Relaxed crystal structures

Ba2IrGa (R3m), relaxed in rev-vdW-DF2:
{"group": "R3m", "cell": {"a": 4.416, "c": 25.384}, "sites": [["Ba", "3a", 0, 0, 0], ["Ba", "3a", 0, 0, 0.1682], ["Ir", "3a", 0, 0, 0.417], ["Ga", "3a", 0, 0, 0.7508]]}

LiBa2Ge (R3m), relaxed in rev-vdW-DF2:
{"group": "R3m", "cell": {"a": 4.689, "c": 25.341}, "sites": [["Li", "3a", 0, 0, 0], ["Ba", "3a", 0, 0, 0.2526], ["Ba", "3a", 0, 0, 0.4144], ["Ge", "3a", 0, 0, 0.6662]]}

Sr2PdGa (R3m), relaxed in rev-vdW-DF2:
{"group": "R3m", "cell": {"a": 4.435, "c": 23.351}, "sites": [["Sr", "3a", 0, 0, 0], ["Sr", "3a", 0, 0, 0.1735], ["Pd", "3a", 0, 0, 0.4199], ["Ga", "3a", 0, 0, 0.7534]]}

Ba2CuGa (R3m), relaxed in rev-vdW-DF2:
{"group": "R3m", "cell": {"a": 4.519, "c": 25.039}, "sites": [["Ba", "3a", 0, 0, 0], ["Ba", "3a", 0, 0, 0.1675], ["Cu", "3a", 0, 0, 0.4171], ["Ga", "3a", 0, 0, 0.7504]]}

Sr2CuGa (R3m), relaxed in rev-vdW-DF2:
{"group": "R3m", "cell": {"a": 4.402, "c": 23.191}, "sites": [["Sr", "3a", 0, 0, 0], ["Sr", "3a", 0, 0, 0.1725], ["Cu", "3a", 0, 0, 0.4194], ["Ga", "3a", 0, 0, 0.7527]]}

Sr2IrGa (R3m), relaxed in rev-vdW-DF2:
{"group": "R3m", "cell": {"a": 4.327, "c": 23.781}, "sites": [["Sr", "3a", 0, 0, 0], ["Sr", "3a", 0, 0, 0.172], ["Ir", "3a", 0, 0, 0.419], ["Ga", "3a", 0, 0, 0.7527]]}

Ba2CuGa (R3m), relaxed in LDA:
{"group": "R3m", "cell": {"a": 4.393, "c": 24.638}, "sites": [["Ba", "3a", 0, 0, 0], ["Ba", "3a", 0, 0, 0.1657], ["Cu", "3a", 0, 0, 0.4163], ["Ga", "3a", 0, 0, 0.7495]]}

LiSr2Ge (R3m), relaxed in rev-vdW-DF2:
{"group": "R3m", "cell": {"a": 4.602, "c": 22.548}, "sites": [["Li", "3a", 0, 0, 0], ["Sr", "3a", 0, 0, 0.249], ["Sr", "3a", 0, 0, 0.4175], ["Ge", "3a", 0, 0, 0.6656]]}
